Relaxed structures from a DFT study of interstitial C at the C core of the basal 30° Shockley partial in SiC (P63mc)

They can include metastable forms and reference structures, such as a clean host or a free molecule. Learned potentials proposed many of the starting structures, and made any amorphous part.

The defect in the dipole's cell (C449Si448), relaxed in r2SCAN:
897
Lattice="19.1785 -20.1684 -0.681 18.2296 20.1684 0.7312 0 0 12.3107" pbc="T T T"
C 15.358 -0.328 0.03
Si 11.808 0.296 0.045
C 19.05 -2.834 0.137
Si 20.816 -2.2 0.119
C 10.125 -0.377 0.068
C 17.27 -17.956 0.2
Si 20.837 -17.333 0.21
C 15.555 -5.37 0.25
C 20.896 -5.354 0.233
Si 19.104 -4.729 0.214
C 13.72 -2.849 0.223
C 24.431 -2.8 0.179
Si 15.474 -2.216 0.154
Si 26.207 -2.137 0.194
C 15.553 -15.434 0.287
C 20.89 -15.442 0.26
Si 19.115 -14.809 0.265
C 19.143 -12.913 0.292
C 24.502 -12.924 0.326
Si 15.586 -12.286 0.322
Si 20.928 -12.291 0.296
C 15.592 -10.401 0.318
C 20.934 -10.399 0.303
Si 17.369 -9.771 0.297
Si 22.715 -9.764 0.327
C 12.032 -7.886 0.341
C 17.359 -7.877 0.275
C 22.706 -7.862 0.317
Si 15.579 -7.256 0.285
Si 20.918 -7.245 0.279
Si 13.773 -4.744 0.282
Si 24.473 -4.696 0.275
Si 10.199 -2.242 0.34
C 13.807 -12.903 0.36
C 10.258 -10.389 0.42
C 26.289 -10.401 0.393
Si 12.037 -9.77 0.366
Si 10.254 -7.275 0.4
Si 26.284 -7.211 0.395
C 10.248 -5.397 0.396
C 26.28 -5.299 0.359
Si 28.071 -9.765 0.46
C 28.067 -7.853 0.482
Si 8.476 -4.78 0.504
Si 29.894 -4.697 0.547
C 31.672 -5.349 0.602
C 8.471 -2.907 0.571
C 29.939 -2.8 0.606
C 3.216 -2.846 0.681
Si 4.994 -2.219 0.67
Si 31.752 -2.191 0.695
C 5.07 -0.327 0.779
C 31.879 -0.296 0.842
Si 3.322 0.311 0.799
Si 35.419 0.322 0.849
Si 8.6 0.279 0.867
Si 30.141 0.345 0.912
C 3.427 2.202 0.895
C 30.202 2.243 1.026
Si 7.04 2.807 0.985
Si 33.74 2.846 0.966
C 7.086 4.698 1.024
Si 5.302 5.343 0.984
C 8.83 2.158 1.078
Si 28.48 2.972 1.141
Si 32.019 5.375 1.069
C 10.696 7.228 1.145
Si 7.113 7.863 1.055
C 28.491 4.828 1.161
Si 10.709 5.321 1.157
Si 26.711 5.42 1.238
C 26.71 7.298 1.229
Si 12.478 7.862 1.215
Si 28.489 7.905 1.168
C 12.467 9.76 1.223
Si 24.926 10.396 1.226
C 24.926 12.276 1.224
C 24.999 2.252 1.312
C 12.506 4.699 1.268
C 23.183 4.752 1.318
Si 16.08 5.352 1.323
Si 21.406 5.372 1.338
C 16.054 7.248 1.284
C 21.385 7.263 1.308
Si 17.83 7.877 1.304
Si 23.155 7.895 1.283
C 17.819 9.766 1.295
C 23.149 9.774 1.266
Si 14.251 10.394 1.266
Si 19.597 10.398 1.294
C 14.254 12.294 1.287
C 19.602 12.291 1.304
Si 12.472 12.925 1.253
Si 17.827 12.915 1.314
Si 23.156 12.906 1.273
C 17.85 14.804 1.348
C 23.171 14.79 1.308
Si 16.079 15.439 1.346
Si 21.407 15.43 1.346
Si 25.073 0.352 1.432
C 14.352 2.196 1.413
C 19.708 2.215 1.417
Si 12.54 2.803 1.355
Si 17.921 2.837 1.413
Si 23.225 2.864 1.366
C 17.868 4.726 1.351
C 16.129 17.334 1.409
Si 17.919 17.964 1.43
C 18.052 -0.321 1.541
C 23.342 -0.298 1.517
Si 19.803 0.32 1.514
C 17.998 19.859 1.512
C 12.692 -0.345 1.637
Si 14.461 0.302 1.565
C 19.932 -17.959 1.735
Si 18.167 -17.329 1.748
C 16.387 -2.844 1.695
C 21.729 -2.823 1.682
Si 18.146 -2.21 1.659
Si 23.5 -2.182 1.681
C 18.217 -15.439 1.799
Si 16.448 -14.805 1.826
Si 21.792 -14.814 1.81
C 21.819 -12.915 1.835
Si 18.253 -12.29 1.835
C 18.261 -10.401 1.836
Si 20.04 -9.768 1.838
C 14.694 -7.879 1.834
C 20.03 -7.872 1.82
Si 18.247 -7.252 1.807
C 12.894 -5.376 1.841
C 18.223 -5.364 1.764
C 23.581 -5.335 1.815
Si 16.438 -4.737 1.769
Si 21.782 -4.719 1.766
C 27.206 -2.721 1.815
Si 12.828 -2.227 1.765
C 16.472 -12.912 1.852
Si 12.925 -12.274 1.909
Si 23.607 -12.293 1.861
C 12.928 -10.396 1.897
C 23.611 -10.396 1.875
Si 14.703 -9.77 1.859
Si 25.394 -9.759 1.921
C 9.362 -7.894 1.946
C 25.388 -7.847 1.924
Si 12.913 -7.263 1.867
Si 23.597 -7.231 1.861
Si 11.115 -4.75 1.917
Si 27.19 -4.654 1.904
C 11.069 -2.832 1.907
Si 9.365 -9.772 1.966
Si 7.587 -7.277 2.02
Si 28.965 -7.222 2.039
C 7.593 -5.402 2.05
C 28.975 -5.316 2.055
Si 5.832 -4.753 2.115
Si 29.051 -2.159 2.146
Si 32.58 -4.721 2.165
C 5.86 -2.86 2.187
C 32.63 -2.824 2.233
Si 7.639 -2.263 2.157
Si 2.346 -2.209 2.233
Si 34.429 -2.2 2.274
C 7.733 -0.37 2.341
C 2.42 -0.314 2.319
Si 0.666 0.318 2.333
Si 5.976 0.294 2.338
Si 27.634 0.55 2.346
C 34.518 -0.305 2.375
Si 32.76 0.33 2.408
C 29.273 -0.293 2.456
C 6.112 2.182 2.485
C 32.845 2.22 2.5
Si 4.336 2.825 2.457
C 4.393 4.717 2.506
Si 31.093 2.862 2.567
C 31.126 4.751 2.614
Si 8.004 5.317 2.585
C 8.011 7.228 2.601
C 27.62 2.369 2.704
Si 9.787 2.748 2.668
C 9.8 4.663 2.659
Si 29.371 5.419 2.692
C 29.378 7.296 2.699
Si 9.795 7.86 2.67
C 9.788 9.763 2.69
Si 25.852 2.918 2.822
C 25.828 4.791 2.795
Si 13.405 5.34 2.804
Si 24.055 5.396 2.841
C 13.38 7.24 2.768
C 18.722 7.255 2.849
C 24.044 7.281 2.818
Si 15.159 7.871 2.813
Si 20.495 7.884 2.845
Si 25.819 7.903 2.774
C 15.146 9.763 2.811
C 20.486 9.769 2.831
C 25.817 9.777 2.756
Si 11.571 10.398 2.753
Si 16.927 10.396 2.832
Si 22.262 10.401 2.81
C 11.57 12.304 2.778
C 16.931 12.292 2.847
C 22.266 12.289 2.814
Si 15.153 12.917 2.836
Si 20.494 12.914 2.844
C 11.62 2.147 2.888
C 22.358 2.229 2.923
Si 15.253 2.83 2.937
Si 20.579 2.847 2.943
C 15.199 4.719 2.864
C 20.529 4.735 2.888
Si 18.748 5.361 2.884
C 15.177 14.809 2.869
C 20.514 14.8 2.879
Si 18.747 15.436 2.897
C 26.053 -0.247 2.986
Si 22.446 0.335 3.036
C 17.049 2.208 2.963
C 18.792 17.33 2.958
C 15.425 -0.332 3.088
C 20.698 -0.312 3.075
Si 17.163 0.312 3.062
C 19.049 -2.834 3.215
Si 15.498 -2.221 3.223
Si 20.814 -2.199 3.197
Si 11.815 0.258 3.22
C 17.27 -17.956 3.278
Si 20.835 -17.333 3.289
C 20.889 -15.442 3.339
Si 19.115 -14.809 3.344
C 15.565 -5.377 3.325
C 20.895 -5.354 3.312
Si 19.104 -4.729 3.292
C 13.75 -2.868 3.287
C 24.447 -2.788 3.255
Si 26.235 -2.118 3.278
C 15.554 -15.433 3.364
C 13.808 -12.903 3.437
C 19.142 -12.914 3.37
C 24.502 -12.924 3.403
Si 15.587 -12.288 3.398
Si 20.927 -12.291 3.374
C 15.594 -10.404 3.393
C 20.933 -10.399 3.381
Si 12.037 -9.775 3.442
Si 17.371 -9.773 3.375
Si 22.715 -9.764 3.406
C 12.033 -7.893 3.418
C 17.363 -7.88 3.352
C 22.706 -7.863 3.396
Si 15.584 -7.262 3.362
Si 20.918 -7.245 3.358
C 26.282 -5.299 3.435
Si 13.786 -4.758 3.355
Si 24.478 -4.69 3.352
C 10.257 -10.389 3.497
C 26.289 -10.402 3.471
Si 28.071 -9.765 3.538
Si 10.253 -7.287 3.47
Si 26.285 -7.211 3.473
C 10.248 -5.416 3.468
Si 10.238 -2.324 3.547
C 28.067 -7.853 3.56
Si 8.476 -4.792 3.586
Si 29.893 -4.699 3.63
C 31.671 -5.349 3.68
C 8.478 -2.918 3.666
C 29.935 -2.802 3.696
Si 4.992 -2.221 3.747
C 3.214 -2.846 3.756
Si 31.747 -2.186 3.779
C 5.069 -0.327 3.852
C 31.859 -0.292 3.938
Si 3.32 0.311 3.872
Si 8.597 0.256 3.889
Si 35.42 0.322 3.925
Si 30.101 0.353 4.007
C 3.425 2.202 3.975
Si 33.74 2.847 4.043
C 10.254 -0.511 4.071
C 8.824 2.14 4.134
C 30.205 2.241 4.11
Si 7.037 2.803 4.06
C 7.087 4.695 4.101
Si 5.302 5.343 4.061
Si 32.02 5.375 4.146
Si 7.113 7.863 4.133
Si 28.475 2.928 4.228
C 28.487 4.803 4.242
Si 10.711 5.315 4.217
C 10.697 7.224 4.216
Si 28.488 7.906 4.245
C 12.513 4.698 4.332
Si 26.713 5.414 4.316
C 26.711 7.294 4.306
Si 12.478 7.861 4.292
C 12.467 9.76 4.3
C 23.15 9.774 4.342
Si 14.251 10.394 4.344
Si 24.926 10.398 4.302
C 24.927 12.279 4.298
Si 12.472 12.925 4.332
Si 23.157 12.906 4.348
C 24.999 2.261 4.386
Si 12.555 2.805 4.41
Si 23.225 2.865 4.441
C 17.869 4.727 4.431
C 23.183 4.753 4.395
Si 16.082 5.352 4.403
Si 21.406 5.372 4.415
C 16.055 7.248 4.363
C 21.384 7.264 4.385
Si 17.83 7.877 4.382
Si 23.155 7.895 4.359
C 17.819 9.766 4.372
Si 19.597 10.398 4.372
C 14.253 12.294 4.365
C 19.602 12.291 4.381
Si 17.827 12.915 4.391
C 17.85 14.804 4.425
C 23.171 14.79 4.383
Si 16.079 15.439 4.423
Si 21.407 15.43 4.423
Si 25.112 0.37 4.493
C 14.374 2.197 4.477
C 19.71 2.216 4.498
Si 17.924 2.837 4.494
C 16.13 17.334 4.485
Si 17.918 17.964 4.506
C 18.054 -0.32 4.63
C 23.361 -0.289 4.579
Si 14.567 0.302 4.614
Si 19.804 0.32 4.599
C 17.998 19.859 4.588
Si 18.149 -2.209 4.741
C 12.887 -0.365 4.663
C 19.934 -17.96 4.815
Si 18.168 -17.329 4.827
C 18.225 -5.365 4.843
Si 16.441 -4.739 4.848
Si 21.783 -4.717 4.843
C 16.391 -2.845 4.777
C 21.732 -2.82 4.757
Si 12.886 -2.262 4.831
Si 23.504 -2.174 4.754
C 18.217 -15.439 4.878
Si 16.448 -14.805 4.904
Si 21.793 -14.814 4.888
C 16.472 -12.912 4.931
C 21.82 -12.916 4.913
Si 18.254 -12.291 4.913
Si 23.609 -12.296 4.94
C 18.261 -10.403 4.915
Si 14.709 -9.779 4.937
Si 20.04 -9.77 4.916
C 14.708 -7.895 4.911
C 20.031 -7.873 4.898
Si 12.932 -7.29 4.944
Si 18.248 -7.254 4.885
Si 23.598 -7.231 4.938
C 12.931 -5.423 4.917
C 23.582 -5.335 4.89
C 27.197 -2.731 4.896
Si 12.926 -12.275 4.986
C 12.93 -10.398 4.975
C 23.611 -10.398 4.953
Si 9.365 -9.774 5.044
Si 25.395 -9.76 5
C 9.363 -7.896 5.025
C 25.388 -7.848 5.002
Si 11.158 -4.843 4.989
Si 27.188 -4.657 4.983
C 11.176 -3.013 4.971
Si 7.587 -7.282 5.098
Si 28.965 -7.224 5.118
C 7.59 -5.409 5.127
C 28.972 -5.32 5.133
Si 5.829 -4.759 5.191
Si 32.582 -4.722 5.242
Si 7.612 -2.251 5.236
Si 29.021 -2.147 5.225
C 5.847 -2.869 5.263
C 32.635 -2.827 5.309
Si 2.344 -2.21 5.309
Si 34.431 -2.2 5.351
C 7.655 -0.358 5.376
C 2.421 -0.315 5.394
C 34.525 -0.306 5.45
Si 0.666 0.317 5.41
Si 5.949 0.297 5.427
C 29.161 -0.262 5.517
Si 32.773 0.331 5.476
Si 4.338 2.826 5.536
C 6.108 2.183 5.561
C 32.849 2.222 5.577
Si 31.097 2.864 5.641
C 4.393 4.717 5.584
C 10.332 -0.504 5.72
Si 9.821 2.773 5.71
C 9.81 4.672 5.724
C 31.128 4.752 5.69
Si 8.007 5.311 5.662
C 8.011 7.223 5.678
Si 9.796 7.851 5.747
C 27.591 2.372 5.777
Si 29.373 5.421 5.761
C 13.377 7.235 5.846
C 29.378 7.297 5.773
C 9.789 9.757 5.768
C 25.816 9.776 5.832
Si 11.571 10.395 5.83
C 11.664 2.165 5.939
Si 25.838 2.928 5.896
C 15.195 4.717 5.944
C 25.823 4.797 5.874
Si 13.4 5.333 5.882
Si 24.052 5.399 5.919
C 18.723 7.255 5.927
C 24.042 7.283 5.896
Si 15.157 7.868 5.892
Si 20.495 7.883 5.923
Si 25.818 7.902 5.85
C 15.145 9.761 5.888
C 20.486 9.769 5.908
Si 16.926 10.395 5.91
Si 22.262 10.399 5.886
C 11.569 12.302 5.856
C 16.931 12.291 5.925
C 22.266 12.287 5.889
Si 15.153 12.916 5.914
Si 20.494 12.913 5.921
C 15.178 14.808 5.946
C 25.947 -0.285 6.043
C 17.046 2.208 6.044
C 22.362 2.229 6.002
Si 15.249 2.828 6.014
Si 20.581 2.847 6.023
C 20.53 4.735 5.966
Si 18.748 5.361 5.963
C 20.513 14.799 5.955
Si 18.746 15.435 5.974
C 18.791 17.33 6.035
Si 11.937 0.272 6.105
Si 22.458 0.335 6.107
Si 27.589 0.554 6.14
C 15.423 -0.331 6.194
C 20.707 -0.311 6.155
Si 17.163 0.312 6.159
C 19.051 -2.833 6.296
C 24.43 -2.8 6.334
Si 15.504 -2.22 6.311
Si 20.817 -2.199 6.276
Si 26.207 -2.137 6.349
C 17.269 -17.957 6.356
Si 20.841 -17.335 6.369
C 15.553 -15.434 6.443
C 20.892 -15.445 6.417
Si 19.117 -14.81 6.422
C 19.144 -12.915 6.449
C 17.365 -7.881 6.431
Si 15.587 -7.264 6.44
Si 20.919 -7.245 6.436
C 15.57 -5.379 6.405
C 20.897 -5.354 6.389
Si 13.792 -4.765 6.434
Si 19.105 -4.729 6.371
Si 24.472 -4.697 6.43
C 13.76 -2.873 6.378
Si 10.259 -2.318 6.438
C 13.807 -12.904 6.516
C 24.505 -12.931 6.48
Si 15.586 -12.289 6.478
Si 20.929 -12.293 6.453
C 15.594 -10.406 6.474
C 20.934 -10.401 6.46
C 26.29 -10.406 6.549
Si 12.038 -9.778 6.522
Si 17.371 -9.774 6.453
Si 22.716 -9.766 6.484
C 12.036 -7.897 6.496
C 22.706 -7.863 6.474
C 10.251 -5.431 6.546
C 26.28 -5.299 6.515
C 10.258 -10.392 6.575
Si 28.071 -9.767 6.615
C 28.066 -7.855 6.638
Si 10.253 -7.296 6.554
Si 26.284 -7.211 6.551
Si 8.903 0.32 6.612
Si 8.484 -4.792 6.65
Si 29.894 -4.698 6.703
C 8.489 -2.911 6.723
C 31.672 -5.349 6.757
C 3.209 -2.85 6.833
C 29.939 -2.801 6.761
Si 4.984 -2.227 6.82
Si 31.752 -2.191 6.85
C 5.051 -0.339 6.932
C 31.879 -0.296 6.997
Si 3.314 0.307 6.954
Si 35.417 0.321 7.004
Si 30.142 0.345 7.068
C 3.433 2.197 7.056
Si 7.065 2.774 7.123
Si 33.74 2.846 7.122
Si 5.312 5.332 7.138
C 8.866 2.155 7.169
C 30.202 2.243 7.182
C 7.097 4.678 7.177
Si 32.018 5.375 7.224
Si 7.115 7.857 7.211
Si 28.48 2.972 7.296
C 28.491 4.827 7.316
Si 10.703 5.296 7.305
C 10.692 7.211 7.298
Si 28.488 7.904 7.323
C 12.506 4.691 7.416
Si 26.711 5.42 7.393
C 16.054 7.247 7.441
C 26.709 7.296 7.384
Si 12.475 7.855 7.371
Si 23.154 7.895 7.438
C 12.465 9.755 7.378
C 23.149 9.774 7.42
Si 14.249 10.391 7.422
Si 19.597 10.398 7.449
Si 24.926 10.395 7.38
C 14.253 12.292 7.443
C 24.927 12.275 7.375
Si 12.472 12.925 7.409
Si 23.155 12.9 7.424
C 24.999 2.252 7.468
Si 12.546 2.798 7.489
Si 23.224 2.864 7.522
C 17.867 4.726 7.51
C 23.183 4.752 7.474
Si 16.08 5.351 7.481
Si 21.406 5.372 7.494
C 21.385 7.263 7.463
Si 17.829 7.876 7.46
C 17.818 9.765 7.45
C 19.602 12.291 7.459
Si 17.827 12.915 7.469
C 17.85 14.804 7.503
C 23.167 14.781 7.457
Si 16.079 15.439 7.501
Si 21.404 15.427 7.5
Si 25.073 0.352 7.588
C 14.357 2.192 7.557
C 19.708 2.216 7.576
Si 17.921 2.837 7.573
C 16.128 17.334 7.564
Si 17.918 17.963 7.584
C 12.733 -0.364 7.722
C 18.056 -0.321 7.715
C 23.342 -0.298 7.675
Si 14.488 0.298 7.694
Si 19.806 0.32 7.68
C 17.996 19.858 7.667
C 21.729 -2.823 7.839
Si 18.149 -2.209 7.823
Si 23.5 -2.182 7.837
C 19.933 -17.961 7.891
Si 18.168 -17.329 7.904
C 18.225 -5.365 7.922
Si 16.441 -4.739 7.928
Si 21.782 -4.719 7.923
C 16.392 -2.845 7.861
Si 12.848 -2.251 7.897
C 18.218 -15.44 7.955
Si 16.448 -14.805 7.982
Si 21.802 -14.822 7.966
C 16.473 -12.913 8.009
C 21.825 -12.922 7.991
Si 18.254 -12.291 7.991
Si 23.613 -12.301 8.017
C 18.261 -10.403 7.993
C 23.612 -10.401 8.031
Si 14.706 -9.774 8.015
Si 20.04 -9.77 7.994
C 14.7 -7.886 7.989
C 20.031 -7.873 7.976
Si 12.922 -7.276 8.021
Si 18.248 -7.253 7.963
Si 23.597 -7.231 8.017
C 12.91 -5.395 7.994
C 23.581 -5.335 7.971
C 11.106 -2.898 8.017
C 27.206 -2.721 7.97
Si 12.925 -12.276 8.065
C 12.929 -10.398 8.054
Si 9.365 -9.776 8.124
Si 25.395 -9.762 8.077
C 9.363 -7.899 8.106
C 25.388 -7.849 8.079
Si 11.134 -4.791 8.051
Si 27.19 -4.654 8.06
Si 7.588 -7.284 8.173
Si 28.965 -7.223 8.194
C 7.592 -5.41 8.2
C 28.975 -5.317 8.21
Si 5.82 -4.778 8.267
Si 32.58 -4.721 8.321
C 5.827 -2.895 8.336
Si 7.6 -2.361 8.344
Si 29.051 -2.159 8.301
C 8.982 -0.279 8.319
C 32.63 -2.824 8.389
Si 2.342 -2.211 8.388
Si 34.429 -2.2 8.43
C 2.413 -0.317 8.473
C 34.518 -0.305 8.531
Si 0.663 0.317 8.488
Si 6.004 0.261 8.466
Si 27.635 0.55 8.502
C 7.633 -0.531 8.585
C 29.273 -0.293 8.612
Si 32.761 0.33 8.563
C 6.164 2.15 8.642
Si 4.366 2.806 8.615
C 32.845 2.22 8.655
Si 31.093 2.862 8.723
C 4.408 4.701 8.662
Si 8.009 5.295 8.741
Si 9.811 2.705 8.832
C 9.799 4.632 8.818
C 31.126 4.751 8.769
Si 29.371 5.419 8.847
C 8.012 7.213 8.757
Si 9.794 7.85 8.824
C 9.788 9.756 8.844
C 27.62 2.369 8.859
C 13.377 7.234 8.924
C 29.378 7.296 8.855
Si 25.819 7.902 8.929
C 25.816 9.776 8.911
Si 11.57 10.394 8.908
C 11.569 12.302 8.933
C 11.636 2.137 9.019
Si 25.853 2.918 8.977
C 15.192 4.714 9.021
C 20.529 4.735 9.044
C 25.829 4.791 8.95
Si 13.397 5.332 8.96
Si 18.747 5.361 9.041
Si 24.056 5.396 8.997
C 18.722 7.255 9.005
C 24.044 7.281 8.974
Si 15.156 7.868 8.969
Si 20.494 7.883 9
C 15.144 9.76 8.966
C 20.486 9.769 8.986
Si 16.926 10.395 8.987
Si 22.262 10.399 8.965
C 16.931 12.291 9.003
C 22.266 12.287 8.969
Si 15.152 12.916 8.991
Si 20.494 12.912 8.999
C 15.177 14.808 9.024
C 20.514 14.798 9.034
C 26.053 -0.247 9.142
C 17.037 2.206 9.121
C 22.357 2.229 9.08
Si 15.24 2.824 9.093
Si 20.578 2.847 9.101
Si 18.746 15.435 9.052
C 18.79 17.328 9.113
C 20.699 -0.312 9.237
Si 11.787 0.243 9.205
Si 17.138 0.311 9.229
Si 22.446 0.335 9.194
C 10.04 -0.525 9.314
C 15.381 -0.331 9.259
C 17.27 -17.956 9.433
Si 20.841 -17.335 9.442
Si 19.104 -4.729 9.45
C 19.049 -2.834 9.377
C 24.448 -2.788 9.411
Si 15.484 -2.22 9.385
Si 20.814 -2.2 9.356
Si 26.235 -2.118 9.433
C 15.554 -15.434 9.52
C 20.892 -15.445 9.493
Si 19.117 -14.81 9.499
C 19.144 -12.915 9.526
Si 20.929 -12.293 9.529
C 20.934 -10.401 9.537
Si 17.37 -9.772 9.531
C 17.361 -7.878 9.508
Si 15.581 -7.259 9.518
Si 20.918 -7.245 9.514
C 15.559 -5.373 9.482
C 20.895 -5.354 9.468
Si 13.779 -4.752 9.513
Si 24.479 -4.69 9.507
C 13.731 -2.857 9.451
C 13.808 -12.903 9.594
C 24.51 -12.938 9.559
Si 15.586 -12.288 9.555
C 15.593 -10.402 9.551
C 26.29 -10.405 9.625
Si 12.038 -9.774 9.599
Si 22.715 -9.766 9.56
C 12.036 -7.893 9.574
C 22.705 -7.864 9.551
Si 10.258 -7.287 9.629
Si 26.285 -7.211 9.627
C 10.257 -5.415 9.622
C 26.282 -5.299 9.59
Si 10.211 -2.378 9.592
C 10.258 -10.389 9.654
Si 28.072 -9.767 9.692
C 28.067 -7.854 9.715
Si 8.477 -4.824 9.748
C 31.671 -5.349 9.835
Si 29.893 -4.699 9.785
C 8.476 -2.971 9.829
C 3.21 -2.849 9.912
C 29.935 -2.802 9.851
Si 4.986 -2.221 9.9
Si 31.747 -2.186 9.935
C 5.06 -0.33 9.988
Si 3.318 0.308 10.021
C 31.859 -0.293 10.094
Si 35.42 0.321 10.081
C 3.433 2.198 10.128
Si 30.101 0.353 10.163
Si 7.096 2.739 10.235
Si 33.74 2.846 10.198
Si 5.32 5.321 10.217
C 30.205 2.241 10.266
C 7.112 4.657 10.26
Si 32.02 5.375 10.302
Si 7.116 7.858 10.287
C 8.933 2.106 10.388
Si 28.475 2.928 10.383
C 28.487 4.803 10.398
Si 10.702 5.303 10.38
C 10.693 7.216 10.372
Si 12.475 7.856 10.447
Si 28.488 7.907 10.402
C 24.999 2.261 10.542
C 12.502 4.689 10.489
Si 26.713 5.415 10.471
C 16.053 7.246 10.518
C 21.385 7.264 10.54
C 26.711 7.295 10.462
Si 17.829 7.876 10.538
Si 23.155 7.895 10.515
C 12.466 9.756 10.456
C 17.818 9.765 10.528
C 23.15 9.774 10.498
Si 14.249 10.392 10.499
Si 19.597 10.398 10.527
Si 24.927 10.397 10.458
C 14.253 12.292 10.52
C 19.602 12.29 10.537
C 24.928 12.278 10.454
Si 12.472 12.925 10.486
Si 17.827 12.915 10.547
Si 23.155 12.901 10.506
C 23.168 14.781 10.541
Si 25.113 0.369 10.649
C 14.346 2.192 10.636
Si 12.535 2.795 10.573
Si 23.225 2.865 10.597
C 17.865 4.725 10.587
C 23.183 4.753 10.55
Si 16.077 5.349 10.558
Si 21.406 5.372 10.571
C 17.851 14.804 10.581
Si 16.08 15.438 10.579
Si 21.405 15.428 10.579
C 16.13 17.333 10.641
C 23.363 -0.289 10.734
Si 9.117 0.225 10.75
C 19.704 2.215 10.654
Si 17.916 2.835 10.65
Si 17.919 17.963 10.662
C 17.999 19.858 10.745
C 12.695 -0.347 10.811
C 18.036 -0.321 10.788
Si 14.455 0.298 10.769
Si 19.794 0.319 10.756
C 16.377 -2.84 10.937
C 21.734 -2.821 10.913
Si 18.139 -2.209 10.898
Si 23.505 -2.174 10.909
C 19.934 -17.96 10.967
Si 18.168 -17.33 10.981
C 18.217 -15.44 11.032
Si 21.795 -14.815 11.042
Si 18.245 -7.252 11.041
C 18.22 -5.363 10.999
C 23.582 -5.336 11.045
Si 16.433 -4.735 11.006
Si 21.784 -4.717 10.999
Si 12.831 -2.234 10.984
Si 16.448 -14.805 11.059
C 16.472 -12.911 11.086
C 21.821 -12.917 11.068
Si 12.925 -12.273 11.142
Si 18.253 -12.29 11.068
Si 23.611 -12.298 11.092
C 12.929 -10.395 11.132
C 18.26 -10.401 11.07
C 23.612 -10.399 11.106
Si 14.705 -9.771 11.092
Si 20.039 -9.769 11.071
C 14.698 -7.883 11.067
C 20.029 -7.872 11.054
Si 12.92 -7.27 11.1
Si 23.598 -7.231 11.092
C 12.907 -5.39 11.074
Si 11.131 -4.786 11.147
Si 27.188 -4.657 11.138
C 11.105 -2.908 11.124
C 27.197 -2.731 11.051
Si 9.367 -9.77 11.201
Si 25.395 -9.76 11.153
C 9.365 -7.889 11.184
C 25.388 -7.848 11.156
Si 7.585 -7.285 11.258
Si 28.965 -7.224 11.272
C 7.587 -5.416 11.29
C 28.972 -5.32 11.288
Si 5.828 -4.759 11.347
Si 32.582 -4.722 11.397
C 5.844 -2.869 11.414
Si 7.607 -2.253 11.389
Si 29.022 -2.147 11.38
C 32.635 -2.827 11.464
Si 2.347 -2.21 11.466
Si 34.432 -2.2 11.506
Si 5.947 0.296 11.549
C 7.633 -0.373 11.622
C 2.425 -0.315 11.552
C 34.525 -0.306 11.605
Si 0.668 0.317 11.567
Si 32.773 0.331 11.632
C 29.161 -0.262 11.673
C 6.116 2.178 11.721
C 32.849 2.221 11.733
Si 4.344 2.824 11.688
C 4.396 4.715 11.739
Si 31.097 2.864 11.797
C 31.128 4.752 11.846
Si 8.008 5.314 11.821
C 8.01 7.225 11.834
C 27.592 2.373 11.932
Si 9.823 2.797 11.939
C 9.808 4.687 11.91
Si 29.373 5.421 11.916
C 29.379 7.298 11.929
Si 9.795 7.853 11.902
C 9.788 9.759 11.922
C 25.823 4.798 12.03
Si 13.395 5.33 12.039
C 13.375 7.233 12.001
Si 15.155 7.867 12.046
Si 25.819 7.904 12.006
C 15.144 9.76 12.043
C 25.817 9.779 11.989
Si 11.571 10.396 11.985
Si 22.262 10.399 12.044
C 11.569 12.303 12.011
C 22.266 12.287 12.048
C 11.647 2.186 12.124
Si 25.838 2.929 12.052
C 15.19 4.713 12.099
C 20.53 4.735 12.12
Si 18.748 5.361 12.117
Si 24.052 5.4 12.074
C 18.723 7.255 12.082
C 24.043 7.284 12.052
Si 20.495 7.883 12.078
C 20.486 9.769 12.064
Si 16.926 10.395 12.065
C 16.931 12.291 12.08
Si 15.153 12.916 12.069
Si 20.494 12.913 12.077
C 15.178 14.808 12.102
C 20.514 14.8 12.113
Si 18.747 15.436 12.13
C 25.947 -0.285 12.198
C 17.033 2.206 12.199
C 22.361 2.229 12.156
Si 15.235 2.823 12.173
Si 20.58 2.847 12.176
C 18.792 17.33 12.192
C 20.707 -0.312 12.305
Si 17.125 0.311 12.306
Si 22.457 0.335 12.26
Si 27.589 0.554 12.296
